Relaxed crystal structures

SrRhF6 (P-1), relaxed in r2SCAN:
{"group": "P-1", "cell": {"a": 4.606, "b": 4.765, "c": 4.798, "alpha": 97.97, "beta": 97.88, "gamma": 98.38}, "sites": [["Sr", "1a", 0, 0, 0], ["Rh", "1h", 0.5, 0.5, 0.5], ["F", "2i", 0.1606, 0.5636, 0.2594], ["F", "2i", 0.2593, 0.1648, 0.5657], ["F", "2i", 0.4377, 0.7481, 0.8381]]}

MgUF6 (Fm-3m), relaxed in r2SCAN:
{"group": "Fm-3m", "cell": {"a": 8.332}, "sites": [["Mg", "4a", 0, 0, 0], ["U", "4b", 0.5, 0.5, 0.5], ["F", "24e", 0.2379, 0, 0]]}

AgHgF6 (P-1), relaxed in r2SCAN:
{"group": "P-1", "cell": {"a": 5.154, "b": 5.227, "c": 5.794, "alpha": 65.15, "beta": 65.54, "gamma": 61.13}, "sites": [["Ag", "1a", 0, 0, 0], ["Hg", "1h", 0.5, 0.5, 0.5], ["F", "2i", 0.0639, 0.7791, 0.7723], ["F", "2i", 0.2499, 0.5964, 0.2442], ["F", "2i", 0.3685, 0.0823, 0.7723]]}
